Relaxed structures from a DFT study of these cases:
- (cyclopentadienyl)tris(dimethylamido)hafnium adsorbed on a full inhibitor layer of butyl(dimethylamino)dimethylsilane (bound by SiMe2(nBu)(NMe2) → SiC8H20N* + ½ H2; 2.0 per nm²) on bare W(110)
- the reaction HfCp(NMe2)3 → C11H22HfN3* + H* (by C-H scission; HfCp(NMe2)3 = (cyclopentadienyl)tris(dimethylamido)hafnium) at a full inhibitor layer of butyl(dimethylamino)dimethylsilane (bound by SiMe2(nBu)(NMe2) → SiC8H20N* + ½ H2; 2.0 per nm²) on bare W(110)
- the reaction HfCp(NMe2)3 → Hf(C5H5)(NMe2)2* + NMe2* (HfCp(NMe2)3 = (cyclopentadienyl)tris(dimethylamido)hafnium) at a full inhibitor layer of butyl(dimethylamino)dimethylsilane (bound by SiMe2(nBu)(NMe2) → SiC8H20N* + ½ H2; 2.0 per nm²) on bare W(110)
- the reaction [C8H20NSi]* + HfCp(NMe2)3 → NMe2* + [C8H20NSi]Hf(C5H5)(NMe2)2* (HfCp(NMe2)3 = (cyclopentadienyl)tris(dimethylamido)hafnium) at a full inhibitor layer of butyl(dimethylamino)dimethylsilane (bound by SiMe2(nBu)(NMe2) → SiC8H20N* + ½ H2; 2.0 per nm²) on bare W(110)
- (cyclopentadienyl)tris(dimethylamido)hafnium adsorbed on a full inhibitor layer of butyl(dimethylamino)dimethylsilane (bound by SiMe2(nBu)(NMe2) → SiC8H20N* + ½ H2; 2.0 per nm²), less one molecule per cell, on bare W(110)
- the reaction HfCp(NMe2)3 → C11H22HfN3* + H* (by C-H scission; HfCp(NMe2)3 = (cyclopentadienyl)tris(dimethylamido)hafnium) at a full inhibitor layer of butyl(dimethylamino)dimethylsilane (bound by SiMe2(nBu)(NMe2) → SiC8H20N* + ½ H2; 2.0 per nm²), less one molecule per cell, on bare W(110)
- the reaction HfCp(NMe2)3 → Hf(C5H5)(NMe2)2* + NMe2* (HfCp(NMe2)3 = (cyclopentadienyl)tris(dimethylamido)hafnium) at a full inhibitor layer of butyl(dimethylamino)dimethylsilane (bound by SiMe2(nBu)(NMe2) → SiC8H20N* + ½ H2; 2.0 per nm²), less one molecule per cell, on bare W(110)
- the reaction [C8H20NSi]* + HfCp(NMe2)3 → NMe2* + [C8H20NSi]Hf(C5H5)(NMe2)2* (HfCp(NMe2)3 = (cyclopentadienyl)tris(dimethylamido)hafnium) at a full inhibitor layer of butyl(dimethylamino)dimethylsilane (bound by SiMe2(nBu)(NMe2) → SiC8H20N* + ½ H2; 2.0 per nm²), less one molecule per cell, on bare W(110)

They can include metastable forms and reference structures, such as a clean host or a free molecule. Learned potentials proposed many of the starting structures, and made any amorphous part.

A slab (C24H60N3Si3W84), relaxed in r2SCAN+rVV10 with the first 42 atoms held:
174
Lattice="12.9382 0 0 -5.9863 11.47 0 0 0 30" pbc="T T F"
W 3.862 0.273 6
W 11.586 0.819 6
W 6.373 1.365 6
W 1.159 1.912 6
W 8.883 2.458 6
W 3.669 3.004 6
W -1.545 3.55 6
W 6.179 4.096 6
W 0.965 4.643 6
W 8.69 5.189 6
W 3.476 5.735 6
W -1.738 6.281 6
W 5.986 6.827 6
W 0.772 7.374 6
W 8.497 7.92 6
W 3.283 8.466 6
W -1.931 9.012 6
W 5.793 9.558 6
W 0.579 10.104 6
W -4.635 10.651 6
W 3.09 11.197 6
W 0 0 8.235
W 7.724 0.546 8.235
W 2.51 1.092 8.235
W 10.235 1.639 8.235
W 5.021 2.185 8.235
W -0.193 2.731 8.235
W 7.531 3.277 8.235
W 2.317 3.823 8.235
W 10.042 4.37 8.235
W 4.828 4.916 8.235
W -0.386 5.462 8.235
W 7.338 6.008 8.235
W 2.124 6.554 8.235
W -3.09 7.101 8.235
W 4.635 7.647 8.235
W -0.579 8.193 8.235
W 7.145 8.739 8.235
W 1.931 9.285 8.235
W -3.283 9.832 8.235
W 4.441 10.378 8.235
W -0.772 10.924 8.235
W 3.861 0.276 10.467
W 11.588 0.827 10.483
W 6.376 1.364 10.466
W 1.16 1.909 10.468
W 8.885 2.455 10.471
W 3.679 3.019 10.48
W -1.564 3.545 10.468
W 6.185 4.09 10.467
W 0.972 4.655 10.471
W 8.701 5.195 10.476
W 3.479 5.741 10.485
W -1.719 6.289 10.47
W 5.986 6.81 10.477
W 0.768 7.373 10.475
W 8.496 7.922 10.472
W 3.273 8.452 10.475
W -1.936 9.002 10.479
W 5.789 9.553 10.463
W 0.572 10.085 10.484
W -4.642 10.656 10.465
W 3.096 11.211 10.471
W 7.721 0.544 12.625
W 5.019 2.166 12.626
W -0.152 2.761 12.613
W 7.557 3.26 12.604
W 2.357 3.873 12.627
W 10.045 4.385 12.615
W -0.367 5.467 12.606
W 7.333 5.965 12.616
W 7.128 8.72 12.647
W 1.919 9.318 12.603
W -3.273 9.889 12.607
W 4.457 10.396 12.607
W -0.799 10.923 12.627
W 12.908 0.01 12.658
W 2.508 1.113 12.659
W 4.869 4.874 12.747
W 2.171 6.546 12.715
W -3.128 7.12 12.657
W 4.633 7.684 12.657
W 10.239 1.609 12.778
W -0.605 8.204 12.766
C -3.839 8.534 14.347
C 0.414 1.301 14.44
H -3.607 9.654 14.549
H 0.239 2.438 14.559
C 3.235 7.195 14.621
H 4.306 7.611 14.675
H 8.054 8.433 14.752
H 1.42 1.227 14.918
H 2.266 3.575 15.123
N 5.022 4.919 15.147
H 7.106 5.265 15.14
N 10.447 1.558 15.193
H 2.716 8.006 15.155
N -0.933 8.136 15.229
H 4.384 2.894 15.316
H 9.416 3.383 15.338
H 8.369 1.294 15.43
H 6.131 3.144 15.405
H -1.761 3.548 15.38
H -0.617 6.048 15.393
H 6.127 6.731 15.376
H -0.799 10.252 15.425
H 3.3 11.256 15.443
H 0.839 7.042 15.509
H 0.744 9.401 15.45
H 6.786 9.991 15.538
H 9.877 5.543 15.584
C 6.203 5.672 15.627
H 5.072 9.949 15.636
Si 12.042 0.791 15.698
C 10.34 2.939 15.725
C 5.162 3.552 15.706
Si 3.488 5.703 15.719
Si -2.691 7.988 15.725
C 9.296 0.823 15.776
C -0.208 6.979 15.799
C -0.294 9.354 15.79
C 2.207 4.346 15.905
H 1.189 4.735 15.886
C 5.947 10.418 16.101
C -3.104 6.291 16.374
H 6.324 5.557 16.713
H 8.802 6.333 16.738
H 10.304 2.943 16.822
H 5.112 3.572 16.805
H 9.322 0.867 16.874
H 2.368 3.835 16.862
H -0.28 6.96 16.896
H -0.311 9.346 16.888
H -2.679 10.191 16.877
H -0.161 2.721 17.114
C -3.029 9.187 17.145
H -2.47 5.982 17.207
H -4.125 9.267 17.182
C -0.339 1.657 17.283
C 3.765 6.305 17.495
H 4.534 7.087 17.526
H 0.617 1.218 17.585
H 2.154 7.742 17.58
H 6.301 8.933 17.623
C 6.064 10.005 17.574
H 1.664 6.114 17.991
H 3.997 9.64 18.046
H 6.915 10.513 18.039
H 11.911 1.556 18.126
H 4.144 5.475 18.108
C 2.474 6.841 18.12
H 4.504 11.292 18.318
C 4.825 10.252 18.425
H -1.439 8.626 18.524
C -2.522 8.8 18.537
H -2.971 7.847 18.839
H -2.394 10.807 19.289
C 2.587 7.171 19.604
H 1.144 8.786 19.634
C -2.833 9.852 19.598
H -3.917 10.012 19.632
H 3.449 7.824 19.764
C 5.08 9.957 19.896
H 0.45 7.204 19.987
H 5.432 8.932 20.036
C 1.329 7.836 20.145
H 2.795 6.251 20.161
H 5.85 10.624 20.293
H 4.181 10.087 20.502
H -1.234 9.328 20.962
C -2.318 9.466 20.977
H 1.402 8.042 21.214
H -2.763 8.527 21.314
H -2.546 10.229 21.723

A slab (C35H83HfN6Si3W84, net moment 1 μB), relaxed in r2SCAN+rVV10 with the first 42 atoms held:
212
Lattice="12.9382 0 0 -5.9863 11.47 0 0 0 30" pbc="T T F"
W 3.862 0.273 6
W 11.586 0.819 6
W 6.373 1.365 6
W 1.159 1.912 6
W 8.883 2.458 6
W 3.669 3.004 6
W -1.545 3.55 6
W 6.179 4.096 6
W 0.965 4.643 6
W 8.69 5.189 6
W 3.476 5.735 6
W -1.738 6.281 6
W 5.986 6.827 6
W 0.772 7.374 6
W 8.497 7.92 6
W 3.283 8.466 6
W -1.931 9.012 6
W 5.793 9.558 6
W 0.579 10.104 6
W -4.635 10.651 6
W 3.09 11.197 6
W 0 0 8.235
W 7.724 0.546 8.235
W 2.51 1.092 8.235
W 10.235 1.639 8.235
W 5.021 2.185 8.235
W -0.193 2.731 8.235
W 7.531 3.277 8.235
W 2.317 3.823 8.235
W 10.042 4.37 8.235
W 4.828 4.916 8.235
W -0.386 5.462 8.235
W 7.338 6.008 8.235
W 2.124 6.554 8.235
W -3.09 7.101 8.235
W 4.635 7.647 8.235
W -0.579 8.193 8.235
W 7.145 8.739 8.235
W 1.931 9.285 8.235
W -3.283 9.832 8.235
W 4.441 10.378 8.235
W -0.772 10.924 8.235
W 3.862 0.272 10.471
W 11.59 0.828 10.479
W 6.378 1.365 10.471
W 1.164 1.907 10.467
W 8.885 2.456 10.47
W 3.68 3.016 10.481
W -1.563 3.544 10.465
W 6.184 4.092 10.465
W 0.972 4.653 10.47
W 8.699 5.194 10.473
W 3.477 5.742 10.483
W -1.722 6.285 10.468
W 5.984 6.813 10.477
W 0.767 7.374 10.476
W 8.493 7.921 10.472
W 3.271 8.451 10.474
W -1.936 9 10.481
W 5.788 9.555 10.463
W 0.572 10.085 10.489
W -4.64 10.654 10.467
W 3.096 11.214 10.474
W 7.73 0.563 12.639
W 5.022 2.175 12.625
W -0.147 2.759 12.608
W 7.557 3.261 12.605
W 2.357 3.875 12.627
W 10.042 4.38 12.613
W -0.369 5.456 12.604
W 7.326 5.968 12.616
W 7.127 8.718 12.649
W 1.905 9.301 12.627
W -3.269 9.875 12.62
W 4.467 10.4 12.603
W -0.815 10.914 12.647
W 12.921 0.006 12.657
W 2.513 1.106 12.661
W 4.863 4.884 12.74
W 2.159 6.554 12.71
W -3.139 7.11 12.653
W 4.622 7.691 12.655
W 10.25 1.605 12.776
W -0.624 8.176 12.759
H 0.97 10.694 13.736
C 0.463 1.305 14.421
C -3.861 8.514 14.352
H 0.277 2.445 14.539
C 3.203 7.209 14.617
H -3.587 9.62 14.576
H 4.273 7.627 14.677
H 8.026 8.437 14.747
H 1.475 1.244 14.895
H 2.301 3.544 15.076
N 4.998 4.931 15.135
H 7.077 5.285 15.147
N 10.504 1.551 15.172
N -0.989 7.974 15.227
H 2.681 8.009 15.166
H 4.381 2.895 15.287
H 9.423 3.34 15.338
H -0.725 5.871 15.263
H 8.435 1.233 15.409
H 6.122 3.169 15.403
H -1.76 3.561 15.357
H 6.092 6.749 15.359
H 0.754 6.831 15.446
H 3.406 11.22 15.444
H 9.638 5.464 15.492
H 0.73 9.155 15.528
H -0.78 10.07 15.543
C 6.168 5.693 15.622
H 5.193 9.934 15.623
H 6.909 10.03 15.603
Si 12.102 0.803 15.691
C 10.365 2.926 15.713
C 5.142 3.565 15.695
Si 3.453 5.701 15.691
C -0.296 6.769 15.726
Si -2.75 7.869 15.72
C 9.376 0.792 15.761
C 2.19 4.326 15.843
H 1.163 4.681 15.789
C -0.314 9.133 15.856
C 6.031 10.434 16.123
C 9.704 6.171 16.317
H 6.281 5.589 16.71
H 10.342 2.928 16.81
H 5.07 3.573 16.794
H 2.331 3.826 16.808
H 8.707 6.26 16.764
H -0.373 6.678 16.82
H 9.396 0.85 16.857
H 6.603 1.021 17.033
H -0.335 9.068 16.951
H -2.566 9.985 17.042
H -0.137 2.754 17.102
H -2.569 5.776 17.088
C -3.028 9.005 17.206
H -4.11 9.195 17.225
H 1.399 10.803 17.209
C -0.302 1.688 17.271
H 3.168 2.002 17.409
H 7.567 3.439 17.421
C 3.72 6.273 17.48
H 4.392 7.14 17.514
H 0.656 1.264 17.588
C 6.1 10.031 17.602
C 6.861 0.171 17.654
H 1.903 7.434 17.727
H 6.355 8.963 17.662
H 4.283 0.678 17.767
H 4.229 5.465 18.025
H 4.013 9.66 17.977
H 11.941 1.581 18.108
H 1.728 5.742 18.131
H 6.927 10.556 18.096
C 3.609 1.405 18.222
C 2.416 6.594 18.214
H 4.512 11.298 18.33
C 4.829 10.254 18.411
C 7.666 3.522 18.494
H -1.551 8.149 18.559
C -2.611 8.438 18.568
H 2.781 0.85 18.694
H -3.164 7.512 18.764
N 6.661 0.226 18.997
H 9.267 2.045 18.954
H 6.148 5.074 19.033
H 2.93 3.843 19.091
N 4.308 2.225 19.187
C 8.577 2.8 19.301
C 6.92 4.385 19.342
H 0.125 9.702 19.387
H 1.869 10.01 19.437
H -2.242 10.305 19.559
C 2.604 6.918 19.693
C -2.845 9.405 19.723
H -3.892 9.733 19.703
C 0.886 10.433 19.685
C 3.412 3.172 19.819
H 3.104 7.886 19.789
Hf 6.218 2.047 19.904
C 5.026 9.901 19.879
H 0.569 7.602 19.993
H 5.335 8.858 19.994
H 3.284 6.181 20.136
H 5.807 10.526 20.321
H 2.605 2.659 20.367
H 3.947 3.798 20.542
H 0.837 5.926 20.458
C 1.287 6.922 20.457
H 4.114 10.046 20.463
C 8.392 3.203 20.64
C 7.368 4.181 20.668
H 0.832 10.568 20.766
H 4.323 0.389 21.148
H -1.463 8.511 21.136
C -2.517 8.795 21.078
H -3.11 7.893 21.252
H 8.93 2.816 21.492
H 6.985 4.679 21.547
H 1.417 7.232 21.496
N 5.902 1.598 21.868
H -2.718 9.49 21.895
C 4.792 0.681 22.092
H -0.858 11.232 22.595
H 4.015 1.135 22.725
H 7.278 2.704 23.011
C 6.476 1.98 23.139
H 6.888 1.11 23.672
H 5.717 2.426 23.799

A slab (C27H63HfN5Si2W84), relaxed in r2SCAN+rVV10 with the first 42 atoms held:
182
Lattice="12.9382 0 0 -5.9863 11.47 0 0 0 30" pbc="T T F"
W 3.862 0.273 6
W 11.586 0.819 6
W 6.373 1.365 6
W 1.159 1.912 6
W 8.883 2.458 6
W 3.669 3.004 6
W -1.545 3.55 6
W 6.179 4.096 6
W 0.965 4.643 6
W 8.69 5.189 6
W 3.476 5.735 6
W -1.738 6.281 6
W 5.986 6.827 6
W 0.772 7.374 6
W 8.497 7.92 6
W 3.283 8.466 6
W -1.931 9.012 6
W 5.793 9.558 6
W 0.579 10.104 6
W -4.635 10.651 6
W 3.09 11.197 6
W 0 0 8.235
W 7.724 0.546 8.235
W 2.51 1.092 8.235
W 10.235 1.639 8.235
W 5.021 2.185 8.235
W -0.193 2.731 8.235
W 7.531 3.277 8.235
W 2.317 3.823 8.235
W 10.042 4.37 8.235
W 4.828 4.916 8.235
W -0.386 5.462 8.235
W 7.338 6.008 8.235
W 2.124 6.554 8.235
W -3.09 7.101 8.235
W 4.635 7.647 8.235
W -0.579 8.193 8.235
W 7.145 8.739 8.235
W 1.931 9.285 8.235
W -3.283 9.832 8.235
W 4.441 10.378 8.235
W -0.772 10.924 8.235
W 3.855 0.261 10.481
W 11.585 0.827 10.481
W 6.372 1.364 10.466
W 1.154 1.901 10.481
W 8.878 2.464 10.468
W 3.67 3.003 10.469
W -1.558 3.542 10.481
W 6.179 4.099 10.471
W 0.958 4.631 10.472
W 8.698 5.2 10.475
W 3.476 5.733 10.468
W -1.726 6.289 10.482
W 5.986 6.827 10.467
W 0.777 7.367 10.467
W 8.502 7.931 10.483
W 3.282 8.469 10.464
W -1.93 9.005 10.484
W 5.8 9.571 10.476
W 0.572 10.09 10.474
W -4.634 10.652 10.452
W 3.097 11.212 10.474
W 7.7 0.548 12.61
W 2.544 1.081 12.611
W 5.015 2.199 12.634
W 7.497 3.307 12.603
W 2.348 3.808 12.638
W 10.023 4.404 12.626
W 4.83 4.917 12.646
W -0.368 5.425 12.626
W 7.311 6.021 12.643
W 2.161 6.522 12.597
W 4.64 7.634 12.627
W 7.111 8.753 12.604
W 1.958 9.287 12.611
W 4.443 10.395 12.631
W -0.773 10.907 12.641
W 12.912 0.02 12.695
W 10.183 1.654 12.727
W -0.148 2.716 12.665
W -3.135 7.116 12.676
W -0.524 8.173 12.719
W -3.257 9.814 12.701
C 0.016 1.183 14.631
C -3.258 8.655 14.633
H -0.062 2.319 14.716
H -3.195 7.516 14.729
H 4.378 9.98 14.949
H -0.601 11.284 14.89
N 10.108 1.726 15.107
H 0.155 6.063 15.096
N -0.42 8.093 15.094
H 8.606 0.224 15.227
H 0.961 1.011 15.163
H 9.477 3.746 15.154
H -4.19 8.832 15.183
H 1.133 9.548 15.161
H 8.013 1.896 15.344
H 1.671 7.859 15.287
H 6.754 9.381 15.26
H -1.715 3.522 15.403
H -1.57 6.326 15.438
H 4.953 7.665 15.521
H 3.157 0.666 15.613
C 8.82 1.216 15.636
H 5.118 2.164 15.629
C 10.24 3.109 15.631
C -0.567 6.715 15.615
C 0.894 8.568 15.588
Si 11.491 0.69 15.679
H 2.186 3.063 15.749
H 7.312 6.913 15.666
Si -1.79 9.147 15.671
H 2.611 5.905 15.784
C 4.943 10.374 15.821
C -1.094 10.885 15.807
H 0.807 4.141 15.906
H 3.906 4.728 15.897
C 6.072 9.391 16.126
C 3.963 0.501 16.341
C 5.572 7.976 16.378
C 1.565 3.593 16.492
C 3.2 5.317 16.508
H -0.253 10.767 16.503
C 4.684 1.828 16.584
C 6.695 6.97 16.571
H 4.207 10.348 16.639
H 8.844 1.161 16.734
H 10.068 3.133 16.715
H -0.337 6.683 16.688
H 0.902 8.642 16.687
H 6.308 5.966 16.757
H 3.954 2.59 16.872
H 6.67 9.732 16.982
H 1.049 2.833 17.084
H 3.768 6.011 17.128
H 4.903 7.983 17.248
H 3.489 0.161 17.269
N 2.36 4.464 17.323
H 6.531 1.026 17.437
H 7.344 7.249 17.407
C 11.821 1.16 17.477
C -2.176 8.689 17.459
H -0.888 2.219 17.592
H -2.487 7.648 17.572
C 5.768 1.778 17.652
H 6.277 2.743 17.726
H -0.255 0.597 17.847
H -3.009 9.31 17.804
H -0.687 4.818 17.959
H 10.975 0.924 18.13
H -1.339 8.874 18.138
H 2.202 1.61 18.589
H 5.342 1.553 18.634
C -0.331 4.928 18.974
H 5.374 6.266 19.013
H 0.145 7.102 19.109
Hf 2.13 4.612 19.349
H 4.88 4.604 19.371
H 3.396 0.858 19.649
C 2.548 1.561 19.625
C 0.11 6.13 19.579
H 3.926 8.107 19.607
C 4.826 5.639 19.729
H -0.44 2.847 19.767
C -0.206 3.89 19.926
N 3.441 6.074 19.864
N 2.921 2.87 20.104
H 1.744 1.107 20.231
C 3.38 7.448 20.299
H 2.35 7.8 20.348
H 5.359 5.687 20.69
C 0.494 5.83 20.909
C 0.3 4.45 21.123
H 3.836 7.583 21.292
H 4.361 2.214 21.505
C 3.436 2.809 21.453
H 0.883 6.53 21.632
H 3.67 3.811 21.825
H 0.523 3.907 22.03
H 2.719 2.351 22.156

A slab (C27H63HfN5Si2W84), relaxed in r2SCAN+rVV10 with the first 42 atoms held:
182
Lattice="12.9382 0 0 -5.9863 11.47 0 0 0 30" pbc="T T F"
W 3.862 0.273 6
W 11.586 0.819 6
W 6.373 1.365 6
W 1.159 1.912 6
W 8.883 2.458 6
W 3.669 3.004 6
W -1.545 3.55 6
W 6.179 4.096 6
W 0.965 4.643 6
W 8.69 5.189 6
W 3.476 5.735 6
W -1.738 6.281 6
W 5.986 6.827 6
W 0.772 7.374 6
W 8.497 7.92 6
W 3.283 8.466 6
W -1.931 9.012 6
W 5.793 9.558 6
W 0.579 10.104 6
W -4.635 10.651 6
W 3.09 11.197 6
W 0 0 8.235
W 7.724 0.546 8.235
W 2.51 1.092 8.235
W 10.235 1.639 8.235
W 5.021 2.185 8.235
W -0.193 2.731 8.235
W 7.531 3.277 8.235
W 2.317 3.823 8.235
W 10.042 4.37 8.235
W 4.828 4.916 8.235
W -0.386 5.462 8.235
W 7.338 6.008 8.235
W 2.124 6.554 8.235
W -3.09 7.101 8.235
W 4.635 7.647 8.235
W -0.579 8.193 8.235
W 7.145 8.739 8.235
W 1.931 9.285 8.235
W -3.283 9.832 8.235
W 4.441 10.378 8.235
W -0.772 10.924 8.235
W 3.855 0.263 10.483
W 11.586 0.828 10.482
W 6.373 1.364 10.468
W 1.156 1.903 10.478
W 8.878 2.461 10.471
W 3.669 3.003 10.47
W -1.56 3.543 10.477
W 6.178 4.096 10.473
W 0.958 4.634 10.469
W 8.696 5.197 10.473
W 3.477 5.734 10.468
W -1.726 6.289 10.478
W 5.986 6.827 10.465
W 0.778 7.369 10.466
W 8.502 7.93 10.482
W 3.282 8.469 10.462
W -1.932 9.007 10.483
W 5.801 9.57 10.475
W 0.572 10.091 10.475
W -4.635 10.655 10.457
W 3.098 11.212 10.477
W 7.704 0.547 12.616
W 2.541 1.084 12.623
W 5.014 2.193 12.639
W 7.5 3.3 12.613
W 2.352 3.821 12.637
W 10.018 4.397 12.619
W 4.831 4.918 12.646
W -0.372 5.429 12.623
W 7.309 6.015 12.642
W 2.162 6.528 12.597
W 4.64 7.64 12.629
W 7.108 8.753 12.606
W 1.959 9.286 12.615
W 4.448 10.396 12.625
W -0.771 10.903 12.64
W 12.916 0.021 12.692
W 10.197 1.645 12.746
W -0.145 2.724 12.652
W -3.143 7.112 12.662
W -0.525 8.176 12.714
W -3.253 9.812 12.704
C 0.131 1.232 14.595
C -3.284 8.629 14.622
H 0.032 2.372 14.681
H -3.279 7.485 14.703
H 0.043 5.933 14.959
H -0.608 11.153 15.016
H 1.09 1.097 15.117
N 10.208 1.718 15.138
N -0.476 7.981 15.053
H 4.514 10.02 15.127
H 9.494 3.709 15.196
H -4.213 8.829 15.166
H 1.109 9.39 15.245
H 6.85 9.384 15.179
H 8.773 0.156 15.324
H -1.682 6.236 15.317
H 1.601 7.682 15.312
H 8.112 1.801 15.407
H -1.684 3.561 15.374
H 1.488 4.442 15.521
C -0.668 6.585 15.505
C 10.3 3.11 15.648
C 0.831 8.398 15.616
H 3.107 0.492 15.693
Si 11.643 0.742 15.703
C 8.952 1.164 15.705
H 5.015 2.045 15.709
H 3.249 6.069 15.737
H 7.443 6.881 15.683
Si -1.818 9.028 15.695
H 5.114 7.722 15.847
C 5.15 10.421 15.939
C -1.118 10.753 15.917
C 6.318 9.458 16.142
C 3.908 0.353 16.432
H 3.986 4.661 16.489
C 1.461 4.223 16.601
H -0.421 6.487 16.57
C 5.864 8.07 16.571
H -0.302 10.621 16.642
C 4.596 1.697 16.664
H 10.174 3.134 16.738
H 1.929 3.233 16.72
C 3.404 5.569 16.707
C 6.984 7.046 16.665
H 0.785 8.405 16.712
H 8.997 1.14 16.804
H 4.508 10.412 16.832
H 3.84 2.436 16.944
H 0.413 4.135 16.889
H 7.048 9.855 16.861
H 6.606 6.08 17.01
H 4.02 6.212 17.337
H 3.43 0.019 17.362
N 2.142 5.247 17.363
H 7.767 7.373 17.356
H 6.502 0.998 17.463
C 12.053 1.295 17.458
H -0.53 2.324 17.506
H -2.594 7.444 17.486
H 5.355 8.148 17.538
C -2.176 8.453 17.454
H 3.166 8.191 17.637
C 5.686 1.676 17.727
H 2.241 9.689 17.726
H -0.081 0.658 17.842
H 6.12 2.67 17.856
H -2.91 9.122 17.914
H 11.206 1.192 18.142
H -1.275 8.474 18.073
H -1.075 4.834 18.324
C 2.67 8.874 18.331
H 5.29 1.355 18.696
H 3.447 9.324 18.97
H 4 4.101 19.102
N 1.652 8.197 19.115
C -0.52 4.996 19.237
Hf 1.781 6.136 19.179
H 0.393 9.896 19.186
H 0.741 3.163 19.398
H 5.475 5.019 19.445
C 0.43 4.113 19.807
C 4.461 4.794 19.812
N 3.67 6.001 19.941
H -1.263 6.98 19.895
C 0.89 9.175 19.858
C -0.625 6.128 20.071
H 5.291 7.214 20.538
H 0.123 8.704 20.471
H 1.536 9.768 20.524
H 4.577 4.268 20.773
C 4.28 6.928 20.869
C 0.91 4.703 21.001
H 3.682 7.837 20.953
C 0.264 5.955 21.158
H 1.65 4.282 21.665
H 4.386 6.495 21.876
H 0.429 6.655 21.965

A slab (C16H40N2Si2W84), relaxed in r2SCAN+rVV10 with the first 42 atoms held:
144
Lattice="12.9382 0 0 -5.9863 11.47 0 0 0 27.5" pbc="T T F"
W 3.862 0.273 6
W 11.586 0.819 6
W 6.373 1.365 6
W 1.159 1.912 6
W 8.883 2.458 6
W 3.669 3.004 6
W -1.545 3.55 6
W 6.179 4.096 6
W 0.965 4.643 6
W 8.69 5.189 6
W 3.476 5.735 6
W -1.738 6.281 6
W 5.986 6.827 6
W 0.772 7.374 6
W 8.497 7.92 6
W 3.283 8.466 6
W -1.931 9.012 6
W 5.793 9.558 6
W 0.579 10.104 6
W -4.635 10.651 6
W 3.09 11.197 6
W 0 0 8.235
W 7.724 0.546 8.235
W 2.51 1.092 8.235
W 10.235 1.639 8.235
W 5.021 2.185 8.235
W -0.193 2.731 8.235
W 7.531 3.277 8.235
W 2.317 3.823 8.235
W 10.042 4.37 8.235
W 4.828 4.916 8.235
W -0.386 5.462 8.235
W 7.338 6.008 8.235
W 2.124 6.554 8.235
W -3.09 7.101 8.235
W 4.635 7.647 8.235
W -0.579 8.193 8.235
W 7.145 8.739 8.235
W 1.931 9.285 8.235
W -3.283 9.832 8.235
W 4.441 10.378 8.235
W -0.772 10.924 8.235
W 3.855 0.261 10.479
W 11.586 0.828 10.483
W 6.373 1.364 10.466
W 1.156 1.902 10.479
W 8.879 2.462 10.469
W 3.67 3.005 10.469
W -1.559 3.543 10.479
W 6.179 4.097 10.47
W 0.959 4.633 10.471
W 8.697 5.198 10.473
W 3.477 5.734 10.469
W -1.725 6.289 10.478
W 5.985 6.826 10.467
W 0.777 7.37 10.468
W 8.501 7.929 10.481
W 3.283 8.469 10.465
W -1.932 9.004 10.484
W 5.801 9.57 10.477
W 0.572 10.09 10.474
W -4.635 10.653 10.457
W 3.097 11.212 10.476
W 7.699 0.546 12.614
W 2.54 1.08 12.608
W 5.013 2.196 12.635
W 7.496 3.304 12.606
W 2.347 3.82 12.637
W 10.02 4.401 12.622
W -0.367 5.43 12.623
W 7.306 6.016 12.64
W 2.161 6.527 12.6
W 4.64 7.639 12.631
W 7.11 8.752 12.608
W 1.959 9.286 12.615
W 4.445 10.4 12.631
W -0.773 10.902 12.632
W 12.912 0.023 12.699
W 10.186 1.653 12.735
W -0.146 2.724 12.657
W 4.826 4.917 12.651
W -3.139 7.11 12.664
W -0.523 8.177 12.724
W -3.254 9.806 12.702
C 0.062 1.229 14.61
C -3.297 8.601 14.621
H -0.021 2.371 14.69
H -3.268 7.456 14.699
H 4.394 10.092 15.032
H 1.009 1.086 15.147
N 10.152 1.768 15.12
H 9.507 3.783 15.135
H 0.227 6.032 15.081
N -0.447 8.04 15.104
H -0.723 11.186 15.065
H -4.237 8.779 15.156
H 8.662 0.26 15.283
H -1.529 6.217 15.337
H 1.653 7.906 15.324
H 6.747 9.399 15.301
H 1.023 9.567 15.271
H 8.058 1.927 15.363
H 4.486 2.041 15.402
H -1.681 3.575 15.365
H 2.827 0.233 15.509
C 10.281 3.161 15.614
C -0.552 6.639 15.576
H 4.904 7.748 15.57
C 0.834 8.557 15.645
Si 11.558 0.761 15.7
C 8.871 1.26 15.67
H 7.217 6.892 15.704
Si -1.852 9.022 15.72
C 4.986 10.458 15.897
C -1.273 10.791 15.943
C 6.081 9.432 16.178
C 3.597 0.305 16.29
C 4.069 1.754 16.378
C 5.532 8.034 16.429
H 3.201 2.408 16.522
C 6.623 6.993 16.62
H 10.126 3.205 16.7
H -0.381 6.577 16.659
H 0.816 8.577 16.744
H 4.27 10.463 16.732
H -0.525 10.774 16.746
H 8.898 1.23 16.769
H 6.206 6.008 16.841
H 6.707 9.743 17.026
H 3.116 0.014 17.233
H 6.012 1.433 17.298
H 4.865 8.056 17.299
H 7.3 7.272 17.434
C 11.978 1.31 17.453
C 5.102 2.016 17.463
H -0.531 2.313 17.483
H 5.391 3.069 17.476
H -2.643 7.404 17.471
C -2.259 8.427 17.46
H -0.209 0.626 17.861
H -3.045 9.068 17.871
H 11.119 1.283 18.128
H -1.407 8.484 18.144
H 4.717 1.759 18.454
